Relaxed structures from a DFT study of interstitial H in amorphous In-W oxide (In:W = 14:1)

They can include metastable forms and reference structures, such as a clean host or a free molecule. Learned potentials proposed many of the starting structures, and made any amorphous part.

A periodic cell (HIn56O96W4, charge -1), relaxed in r2SCAN:
157
Lattice="12.7954 0 0 0 12.7954 0 0 0 12.7954" pbc="T T T"
O 1.682 1.519 0.168
O 0.231 8.285 0.244
O 6.887 2.558 0.339
O 5.154 12.64 0.309
O 8.333 12.764 0.481
O 9.804 10.062 0.618
O 0.373 4.775 0.671
In 1.573 9.873 0.655
O 3.947 9.902 0.667
In 1.349 6.598 1.073
In 11.151 8.556 1.07
In 0.415 0.239 1.222
O 4.079 2.644 1.185
O 5.525 6.958 1.187
In 1.884 3.282 1.312
In 5.17 4.608 1.263
O 11.122 0.263 1.358
O 7.379 5.029 1.449
O 9.767 6.783 1.378
In 6.663 0.838 1.472
O 2.958 5.156 1.529
O 9.515 2.753 1.661
In 11.38 3.773 1.665
In 8.083 10.784 1.744
O 1.984 11.563 1.737
In 7.622 7.066 1.906
In 4.382 11.508 2.019
O 0.087 2.442 2.148
O 2.181 8.261 2.074
In 4.278 8.296 2.104
O 11.521 10.479 2.536
O 6.428 11.85 2.604
O 7.671 8.961 2.726
In 8.024 3.578 2.769
O 11.797 8.024 3.012
O 3.589 0.284 3.179
O 6.602 1.99 3.322
In 4.335 2.215 3.32
In 10.801 12.64 3.349
O 0.225 0.061 3.395
O 5.03 4.372 3.389
O 11.359 4.815 3.433
In 10.349 6.602 3.43
O 4.064 9.914 3.452
O 8.938 11.816 3.464
O 2.367 3.078 3.626
In 2.963 5.153 3.643
O 1.179 6.307 3.825
O 3.825 7.1 3.949
O 8.352 6.519 4.05
In 1.977 11.925 3.951
O 0.907 9.971 4.083
In 0.134 1.988 4.218
W 11.829 9.776 4.156
In 1.996 8.197 4.26
O 10.885 1.513 4.601
O 8.482 3.644 4.792
In 8.01 8.633 4.822
O 10.116 8.959 4.803
In 7.429 12.306 4.758
In 12.611 5.506 5.132
O 6.074 8.007 5.081
O 11.447 11.243 5.06
O 5.43 12.076 5.148
In 5.209 9.95 5.178
In 5.127 6.212 5.411
O 4.562 2.171 5.533
In 6.638 2.759 5.455
O 0.321 3.532 5.545
O 1.654 1.03 5.646
O 10.723 6.383 5.591
O 12.314 8.436 5.705
O 3.227 4.933 5.772
O 7.284 10.418 5.828
O 2.821 11.401 5.801
In 2.493 2.967 5.906
In 8.826 5.357 5.997
O 7.955 1.194 6.117
O 6.357 4.699 6.207
O 2.048 8.837 6.33
In 4.231 0.256 6.441
In 10.007 2.033 6.378
W 10.744 8.187 6.634
H 4.253 9.307 6.593
O 8.84 7.785 6.673
O 10.302 4.027 7.057
O 0.479 5.732 7.151
W 2.693 10.201 7.326
O 4.575 6.493 7.441
O 10.64 9.775 7.426
O 11.968 1.591 7.492
In 1.005 0.536 7.604
In 12.41 3.82 7.66
In 2.526 5.548 7.717
O 4.275 11.26 7.844
O 1.717 3.4 7.87
O 5.893 0.33 7.959
O 8.168 5.504 8.023
In 6.531 10.947 7.961
O 3.124 1.029 8.095
O 11.029 7.228 8.189
O 1.389 11.272 8.153
In 5.895 4.885 8.318
O 6.442 8.937 8.371
O 8.347 11.845 8.41
In 7.669 1.108 8.633
O 9.525 1.969 8.582
In 7.933 7.503 8.644
O 3.059 9.278 8.85
O 6.829 3.157 8.985
In 4.684 7.91 8.957
O 3.933 4.334 9.141
In 10.023 10.858 9.114
In 9.332 4.076 9.185
O 2.631 6.748 9.428
In 4.45 0.048 9.502
In 11.416 1.327 9.617
In 2.573 2.557 9.583
O 11.694 11.976 9.614
O 0.891 1.026 9.726
O 11.624 3.543 9.659
O 6.289 6.498 9.726
O 9.342 8.668 9.72
O 12.339 8.793 9.895
W 11.122 7.456 10.14
O 9.926 5.934 10.227
O 5.697 11.289 10.264
In 0.918 11.735 10.512
O 12.553 6.359 10.607
In 1.456 7.989 10.649
O 7.357 1.084 10.749
O 4.368 1.916 10.715
In 3.244 5.307 10.942
O 4.702 8.372 10.997
O 9.22 11.142 11.037
O 3.074 12.222 11.018
In 6.31 2.979 11.073
O 1.767 3.828 11.075
O 8.372 3.868 11.194
O 1.956 9.891 11.321
In 12.545 4.381 11.384
In 4.159 10.321 11.43
O 10.529 1.15 11.502
In 7.234 11.969 11.563
In 5.879 6.924 11.814
O 10.549 7.936 11.822
In 8.696 9.162 11.78
O 5.154 4.861 11.913
O 2.433 6.82 12.101
In 9.186 5.562 12.3
O 7.858 7.229 12.328
O 12.757 11.592 12.408
In 10.596 12.007 12.445
In 3.604 1.049 12.492
In 9 2.155 12.461
O 10.757 4.2 12.496
O 7.072 10.156 12.673

A periodic cell (HIn56O96W4, charge -1), relaxed in HSE06:
157
Lattice="12.7954 0 0 0 12.7954 0 0 0 12.7954" pbc="T T T"
O 1.699 1.534 0.237
O 7.07 2.472 0.272
O 0.217 8.324 0.298
O 5.135 12.703 0.38
O 8.339 12.619 0.496
O 0.368 4.789 0.637
O 9.82 10.011 0.59
In 1.595 9.865 0.688
O 3.952 9.932 0.689
In 1.351 6.626 0.979
In 11.131 8.515 1.059
In 0.405 0.243 1.233
O 4.089 2.715 1.186
O 5.51 7.012 1.166
In 5.083 4.713 1.304
O 11.114 0.306 1.366
In 1.871 3.297 1.359
O 9.766 6.722 1.387
In 6.737 0.812 1.456
O 2.894 5.198 1.549
O 7.232 5.019 1.564
O 9.561 2.854 1.738
In 11.408 3.878 1.704
In 8.08 10.74 1.728
O 1.949 11.56 1.756
In 7.628 7.038 1.87
O 2.192 8.237 2.063
In 4.276 8.31 2.129
In 4.392 11.536 2.051
O 0.064 2.501 2.176
O 11.467 10.526 2.566
O 6.443 11.836 2.603
O 7.737 8.913 2.713
In 8.001 3.595 2.793
O 11.745 8.073 3.013
O 3.574 0.301 3.188
O 6.572 2.022 3.275
In 4.325 2.241 3.301
In 10.779 12.652 3.344
O 0.213 0.092 3.393
O 4.939 4.424 3.422
O 4.098 9.919 3.447
O 11.381 4.875 3.474
In 10.359 6.636 3.458
O 8.927 11.822 3.455
O 2.357 3.096 3.615
In 2.897 5.188 3.67
O 1.15 6.344 3.927
O 3.792 7.119 3.973
In 1.957 11.961 3.965
O 8.389 6.504 4.09
O 0.887 9.988 4.054
In 0.09 2.001 4.228
W 11.813 9.814 4.157
In 1.974 8.221 4.262
O 10.865 1.497 4.622
O 8.443 3.642 4.807
In 8.01 8.597 4.823
O 10.108 8.995 4.835
In 7.421 12.254 4.753
O 6.079 7.962 5.038
O 11.456 11.257 5.082
In 12.604 5.515 5.21
In 5.206 9.902 5.184
O 5.435 12.031 5.169
In 6.618 2.726 5.448
In 5.116 6.173 5.389
O 4.544 2.127 5.51
O 0.303 3.529 5.552
O 10.732 6.409 5.628
O 1.621 1.031 5.657
O 12.3 8.469 5.694
O 3.19 4.911 5.779
O 7.273 10.376 5.817
O 2.825 11.418 5.803
In 2.484 2.946 5.876
In 8.88 5.337 5.973
O 7.942 1.173 6.093
O 6.252 4.615 6.214
O 2.035 8.903 6.309
In 10 2.007 6.393
In 4.246 0.232 6.452
W 10.749 8.239 6.64
H 4.256 9.259 6.586
O 8.873 7.856 6.708
O 10.296 3.997 7.067
O 0.483 5.669 7.215
W 2.694 10.226 7.329
O 4.585 6.488 7.422
O 11.962 1.569 7.505
O 10.7 9.806 7.454
In 1.02 0.551 7.621
In 12.417 3.769 7.686
In 2.541 5.495 7.711
O 5.892 0.279 7.934
O 1.728 3.325 7.851
O 8.13 5.52 7.928
In 6.543 10.913 7.942
O 4.281 11.195 7.859
O 3.162 0.977 8.127
O 1.395 11.276 8.13
O 11.089 7.267 8.18
In 5.89 4.883 8.304
O 6.473 8.921 8.381
O 8.348 11.812 8.4
In 7.662 1.069 8.593
O 9.501 1.949 8.569
In 7.974 7.488 8.662
O 2.987 9.223 8.838
In 4.707 7.918 8.916
O 6.903 3.194 9.004
In 9.235 4.068 9.13
O 3.94 4.316 9.116
In 10.037 10.871 9.121
O 2.66 6.7 9.391
In 4.532 0.07 9.554
In 11.393 1.313 9.614
In 2.609 2.539 9.565
O 11.702 11.995 9.612
O 0.904 1.029 9.728
O 11.641 3.483 9.675
O 6.305 6.503 9.711
O 9.382 8.671 9.73
O 12.408 8.734 9.954
O 9.856 5.955 10.091
W 11.196 7.401 10.104
O 5.683 11.248 10.287
O 12.49 6.233 10.544
In 1.626 8.1 10.506
O 7.125 0.965 10.62
In 0.935 11.811 10.567
O 4.378 1.951 10.734
In 3.247 5.293 10.92
O 1.792 3.806 11.049
O 4.655 8.362 10.966
O 9.246 11.138 11.036
O 3.107 12.263 11.041
In 6.377 2.929 11.082
O 8.4 3.921 11.181
In 12.575 4.295 11.377
O 1.966 9.948 11.357
O 10.451 1.164 11.487
In 4.175 10.332 11.463
In 7.269 11.926 11.544
In 5.874 6.94 11.788
O 10.554 7.779 11.81
In 8.735 9.139 11.756
O 5.123 4.907 11.935
O 2.372 6.832 12.003
In 9.298 5.674 12.17
O 7.853 7.209 12.329
O 12.716 11.677 12.399
In 3.614 1.097 12.509
In 9.178 2.381 12.518
O 10.755 4.183 12.497
In 10.548 12.046 12.477
O 7.096 10.101 12.631

A periodic cell (HIn56O96W4, charge -1), relaxed in r2SCAN:
157
Lattice="12.7954 0 0 0 12.7954 0 0 0 12.7954" pbc="T T T"
O 0.309 8.219 0.182
O 1.638 1.598 0.265
O 7.095 2.445 0.315
O 5.148 12.692 0.278
O 8.326 12.551 0.46
O 3.909 9.944 0.56
O 9.819 9.943 0.625
O 0.434 4.795 0.697
In 1.561 9.879 0.675
In 11.203 8.447 0.986
O 5.546 6.906 1.113
In 0.365 0.251 1.224
O 4.11 2.633 1.187
In 5.149 4.596 1.241
In 1.468 6.576 1.171
O 11.057 0.283 1.37
In 6.732 0.743 1.429
O 7.337 4.966 1.42
O 9.793 6.74 1.424
In 1.911 3.302 1.513
In 11.441 3.935 1.746
O 3.039 5.169 1.676
In 8.02 10.644 1.715
O 9.576 2.928 1.831
O 1.92 11.565 1.751
In 7.641 6.972 1.881
In 4.404 8.368 1.946
In 4.296 11.551 1.92
O 2.286 8.276 2.07
O 0.053 2.506 2.253
O 11.788 10.388 2.383
O 6.375 11.755 2.54
O 7.473 8.851 2.736
In 7.881 3.571 2.825
O 11.908 7.963 2.937
O 3.475 0.302 3.088
In 4.379 2.129 3.332
O 5.252 4.131 3.328
O 4.097 9.951 3.349
In 10.76 12.562 3.344
O 0.139 0.076 3.387
O 6.726 1.776 3.358
O 8.913 11.704 3.402
O 11.549 5.008 3.461
In 10.367 6.691 3.496
O 2.489 3.185 3.646
In 3.364 5.22 3.808
O 4.265 7.14 3.835
W 11.979 9.68 4.025
In 1.901 12.029 4.017
O 1.548 6.425 4.07
O 8.364 6.491 4.072
O 1.025 9.934 4.157
In 12.752 1.979 4.284
In 2.42 8.333 4.277
O 10.749 1.431 4.632
In 7.405 12.367 4.613
O 10.103 8.842 4.68
In 7.877 8.586 4.839
O 8.306 3.671 4.863
O 11.416 11.113 4.901
O 5.396 12.446 4.976
In 12.791 5.63 5.148
In 5.003 10.407 5.157
O 4.47 2.132 5.549
In 6.572 2.63 5.49
O 0.247 3.576 5.53
O 1.548 1.018 5.605
O 10.806 6.342 5.644
O 12.326 8.378 5.592
In 5.383 7.37 5.683
O 7.11 10.43 5.659
In 2.404 2.963 5.835
O 3.286 4.834 5.897
O 3.687 8.879 5.927
O 2.708 11.419 5.853
In 8.955 5.33 5.951
H 4.894 4.475 6.077
O 7.949 1.148 6.176
O 5.867 4.43 6.299
In 9.985 1.937 6.465
W 10.758 8.234 6.544
In 4.243 0.252 6.558
O 8.889 7.815 6.672
O 10.256 3.962 7.103
O 1.518 8.891 7.14
O 0.555 5.648 7.232
O 4.591 10.902 7.259
O 10.711 9.812 7.355
W 2.626 10.187 7.414
O 11.896 1.538 7.503
O 4.606 6.567 7.472
In 1.048 0.667 7.655
In 12.384 3.782 7.665
In 2.581 5.687 7.703
O 1.585 3.008 7.814
O 8.015 5.434 7.826
O 5.872 0.241 7.961
In 6.559 10.827 8.004
O 11.116 7.273 8.123
O 3.226 0.898 8.269
O 6.521 8.784 8.284
O 1.512 11.426 8.275
In 5.853 4.862 8.363
O 8.364 11.765 8.373
In 7.654 1.019 8.582
O 9.478 1.91 8.656
In 8.017 7.378 8.666
O 6.892 3.165 9.047
O 3.821 4.378 9.047
In 4.713 7.947 9.025
O 3.354 9.59 9.001
In 9.197 4.03 9.137
In 10.06 10.814 9.108
O 2.643 6.875 9.455
In 2.561 2.535 9.586
O 11.671 11.985 9.629
In 4.723 0.229 9.741
In 11.394 1.319 9.656
O 11.612 3.521 9.685
O 6.34 6.436 9.746
O 9.393 8.664 9.691
O 0.847 1.057 9.803
O 9.756 5.982 10.012
W 11.154 7.41 10.029
O 12.227 8.851 10.002
O 5.684 11.148 10.171
O 12.525 6.285 10.506
In 0.92 11.785 10.511
O 6.841 0.866 10.576
O 4.316 2.079 10.805
In 1.398 7.957 10.792
In 3.263 5.31 10.911
O 1.775 3.857 11.015
O 9.212 11.093 11.024
O 3.128 12.277 11.044
In 6.38 2.948 11.14
O 4.722 8.316 11.055
O 8.425 3.884 11.212
O 1.881 9.909 11.31
In 4.051 10.283 11.27
In 12.595 4.321 11.398
O 10.418 1.148 11.514
In 7.204 11.839 11.551
In 5.927 6.86 11.801
O 10.528 7.679 11.804
In 8.746 9.095 11.754
O 5.166 4.804 11.876
O 2.459 6.75 12.138
In 9.307 5.661 12.185
O 7.889 7.196 12.335
O 12.71 11.655 12.392
In 3.547 1.103 12.535
O 10.792 4.198 12.518
In 10.521 12.003 12.468
In 9.235 2.397 12.621
O 7.069 10.014 12.633

A periodic cell (HIn56O96W4, charge -1), relaxed in HSE06:
157
Lattice="12.7954 0 0 0 12.7954 0 0 0 12.7954" pbc="T T T"
O 0.308 8.237 0.22
O 1.641 1.587 0.304
O 7.142 2.41 0.287
O 5.119 12.732 0.329
O 8.319 12.505 0.46
O 3.92 9.942 0.571
O 9.826 9.928 0.621
O 0.442 4.798 0.669
In 1.611 9.848 0.686
In 11.199 8.444 0.991
In 1.473 6.582 1.109
O 5.545 6.937 1.105
In 0.368 0.222 1.214
O 4.076 2.673 1.181
In 5.1 4.639 1.273
O 11.068 0.277 1.373
In 6.752 0.73 1.427
O 9.797 6.728 1.42
In 1.889 3.309 1.525
O 7.263 4.965 1.48
In 11.452 3.978 1.739
O 2.994 5.191 1.7
In 8.024 10.633 1.71
O 1.908 11.543 1.748
O 9.59 2.981 1.802
In 7.652 6.96 1.863
In 4.309 11.554 1.933
In 4.402 8.363 1.973
O 2.295 8.247 2.074
O 0.032 2.544 2.261
O 11.744 10.418 2.427
O 6.391 11.746 2.534
O 7.521 8.831 2.724
In 7.9 3.564 2.809
O 11.865 8.003 2.952
O 3.484 0.289 3.104
O 6.692 1.829 3.301
In 4.343 2.147 3.311
O 5.156 4.152 3.343
O 4.127 9.952 3.345
In 10.773 12.564 3.343
O 0.15 0.094 3.372
O 11.572 5.051 3.449
O 8.921 11.727 3.389
In 10.367 6.702 3.502
O 2.449 3.179 3.649
In 3.316 5.226 3.836
O 4.233 7.141 3.848
W 11.96 9.702 4.046
In 1.894 12.044 4.02
O 8.386 6.487 4.079
O 1.547 6.447 4.185
O 1.007 9.936 4.155
In 12.744 1.99 4.272
In 2.404 8.343 4.29
O 10.76 1.42 4.643
In 7.444 12.313 4.648
O 10.088 8.865 4.71
O 8.275 3.684 4.843
In 7.857 8.556 4.833
O 11.418 11.124 4.93
O 5.448 12.449 5.001
In 12.772 5.62 5.183
In 5.004 10.426 5.154
In 6.568 2.594 5.444
O 4.46 2.106 5.521
O 0.228 3.569 5.535
O 1.516 1.016 5.608
O 12.296 8.401 5.608
O 10.797 6.35 5.654
In 5.364 7.382 5.668
O 7.106 10.402 5.652
In 2.393 2.939 5.828
O 2.74 11.435 5.834
O 3.285 4.792 5.913
In 8.96 5.31 5.947
O 3.692 8.904 5.915
O 7.961 1.14 6.146
H 4.903 4.409 6.102
O 5.862 4.34 6.343
In 9.994 1.917 6.472
W 10.733 8.25 6.543
In 4.273 0.258 6.566
O 8.878 7.821 6.673
O 10.25 3.939 7.097
O 1.518 8.942 7.099
O 0.564 5.606 7.256
O 4.6 10.916 7.257
O 10.683 9.807 7.372
W 2.637 10.204 7.396
O 11.889 1.527 7.517
O 4.616 6.563 7.455
In 1.049 0.671 7.656
In 12.388 3.753 7.671
In 2.594 5.664 7.692
O 1.584 2.968 7.806
O 8.024 5.439 7.821
O 5.88 0.246 7.983
In 6.545 10.827 8.027
O 11.104 7.285 8.12
O 3.248 0.896 8.273
O 6.521 8.796 8.311
O 1.54 11.44 8.259
In 5.858 4.856 8.369
O 8.346 11.758 8.397
In 7.652 1.016 8.605
In 8.008 7.385 8.649
O 9.464 1.911 8.653
O 3.825 4.377 9.044
In 4.716 7.938 9.013
O 3.355 9.572 8.963
O 6.898 3.18 9.09
In 9.18 4.027 9.129
In 10.059 10.832 9.105
O 2.655 6.865 9.428
In 2.573 2.529 9.573
O 11.676 11.989 9.599
In 11.397 1.312 9.659
O 11.635 3.492 9.685
O 6.34 6.438 9.735
O 9.395 8.64 9.699
In 4.723 0.229 9.757
O 0.858 1.046 9.796
O 9.795 5.958 9.996
W 11.16 7.403 10.01
O 12.266 8.81 9.991
O 5.677 11.154 10.19
O 12.512 6.274 10.49
In 0.93 11.801 10.516
O 6.839 0.85 10.584
In 1.425 7.976 10.729
O 4.319 2.076 10.812
In 3.262 5.302 10.895
O 1.78 3.854 10.987
O 4.721 8.312 11.039
O 9.238 11.081 11.024
O 3.14 12.275 11.057
In 6.39 2.94 11.161
O 8.439 3.91 11.214
O 1.891 9.906 11.317
In 4.06 10.278 11.284
In 12.606 4.324 11.376
O 10.397 1.151 11.505
In 7.238 11.822 11.533
In 5.93 6.866 11.795
O 10.541 7.673 11.79
In 8.767 9.083 11.756
O 5.146 4.829 11.894
In 9.347 5.684 12.145
O 2.431 6.752 12.083
O 7.894 7.174 12.326
O 12.688 11.696 12.357
In 3.541 1.125 12.543
O 10.814 4.22 12.507
In 10.514 12.02 12.474
In 9.265 2.444 12.599
O 7.096 10.005 12.609

A periodic cell (In56O96W4), relaxed in r2SCAN:
156
Lattice="12.7954 0 0 0 12.7954 0 0 0 12.7954" pbc="T T T"
O 1.562 1.52 0.232
O 5.109 12.655 0.202
O 8.296 0.183 0.276
O 6.762 2.707 0.376
O 0.287 8.235 0.391
O 3.982 9.933 0.558
O 0.4 4.737 0.744
In 1.692 9.761 0.732
O 9.76 10.116 0.723
In 5.216 4.386 1.077
O 5.617 6.836 1.072
O 4.04 2.494 1.2
In 1.442 6.54 1.184
In 11.213 8.641 1.175
In 0.33 0.193 1.27
In 6.602 0.869 1.321
O 7.677 5.072 1.281
In 1.873 3.225 1.448
O 11.028 0.194 1.469
O 3.07 5.047 1.484
O 9.749 7.062 1.531
O 9.518 2.791 1.776
In 11.401 3.813 1.768
In 7.984 10.704 1.786
O 1.925 11.509 1.753
In 7.612 7.065 1.927
In 4.568 8.365 1.924
In 4.327 11.539 1.909
O 2.465 8.174 2.055
O 0.061 2.44 2.31
O 6.393 11.897 2.483
O 11.694 10.338 2.581
In 7.86 3.565 2.72
O 7.211 8.957 2.77
O 3.499 0.25 3.117
O 11.983 7.912 3.116
O 5.439 4.059 3.173
In 4.42 2.073 3.326
O 4.115 9.933 3.343
O 6.751 1.724 3.369
O 11.45 5.006 3.417
In 10.792 12.383 3.437
O 0.181 0.001 3.452
In 10.292 6.705 3.533
O 2.571 3.157 3.613
In 3.325 5.145 3.568
O 4.476 6.9 3.643
O 8.867 11.623 3.55
O 1.565 6.385 3.895
In 1.945 11.903 3.973
O 8.203 6.72 4.101
In 2.591 8.24 4.239
W 12.079 9.567 4.208
O 1.133 9.795 4.182
In 12.766 1.894 4.349
In 7.323 12.601 4.521
O 10.767 1.313 4.684
O 8.399 3.768 4.722
O 10.163 8.836 4.722
In 8.077 8.817 4.763
In 12.765 5.659 5.029
O 5.365 12.341 4.999
O 11.579 11.045 5.06
In 5.023 10.274 5.189
In 6.575 2.973 5.442
O 0.307 3.603 5.442
O 1.662 1.093 5.648
O 4.571 2.263 5.55
O 10.712 6.325 5.633
In 5.017 6.506 5.626
O 4.113 8.46 5.728
O 7.067 10.338 5.699
In 2.463 3.079 5.794
O 3.318 5.035 5.76
O 12.312 8.33 5.803
O 2.722 11.417 5.863
In 8.778 5.385 6.034
O 7.852 1.34 6.159
O 6.376 4.962 6.193
In 9.958 1.993 6.44
In 4.242 0.326 6.492
O 8.768 7.758 6.645
W 10.693 8.117 6.67
O 1.787 8.94 6.867
O 10.267 3.986 7.052
O 0.518 5.726 7.11
O 4.531 10.777 7.269
O 10.547 9.733 7.397
O 11.952 1.632 7.47
W 2.615 10.312 7.487
In 1.05 0.679 7.633
In 12.389 3.849 7.575
O 4.576 6.468 7.629
O 1.687 3.292 7.788
In 2.517 5.572 7.754
O 5.826 0.152 7.917
In 6.548 10.827 8.005
O 8.208 5.437 8.091
O 3.196 0.916 8.206
O 10.947 7.182 8.225
In 5.888 4.896 8.35
O 6.48 8.801 8.304
O 1.385 11.419 8.296
O 8.334 11.818 8.353
In 7.59 1.091 8.473
O 9.468 1.926 8.636
In 7.982 7.431 8.72
O 6.657 3.077 8.901
In 4.663 7.978 9.012
O 3.834 4.365 9.117
O 3.253 9.607 9.074
In 10.021 10.868 9.102
In 9.433 4.071 9.21
O 2.597 6.866 9.43
In 11.406 1.35 9.614
In 2.536 2.586 9.578
O 11.604 3.589 9.644
O 11.664 12.01 9.579
In 4.693 0.239 9.704
O 0.852 1.1 9.747
O 6.344 6.456 9.756
O 9.349 8.673 9.76
O 12.322 8.769 9.842
W 11.09 7.48 10.21
O 5.662 11.165 10.166
O 9.885 5.96 10.334
O 6.795 0.912 10.508
In 0.881 11.808 10.549
O 12.508 6.366 10.679
In 1.376 7.979 10.73
O 4.245 2.045 10.799
In 3.208 5.343 10.934
In 6.295 2.963 11.023
O 1.709 3.883 11.022
O 4.712 8.325 11.049
O 9.196 11.148 11.036
O 3.075 12.256 10.978
O 8.382 3.733 11.16
In 4.027 10.287 11.259
In 12.524 4.382 11.437
O 1.852 9.904 11.38
O 10.568 1.195 11.524
In 7.188 11.917 11.508
O 5.158 4.814 11.803
In 5.947 6.879 11.777
In 8.738 9.178 11.837
O 10.631 8.057 11.879
O 2.394 6.799 12.133
O 7.923 7.261 12.3
In 9.087 5.492 12.364
O 12.654 11.689 12.386
In 3.467 1.032 12.493
In 10.528 12.055 12.47
In 9.158 2.247 12.582
O 10.728 4.199 12.576
O 7.08 10.172 12.698
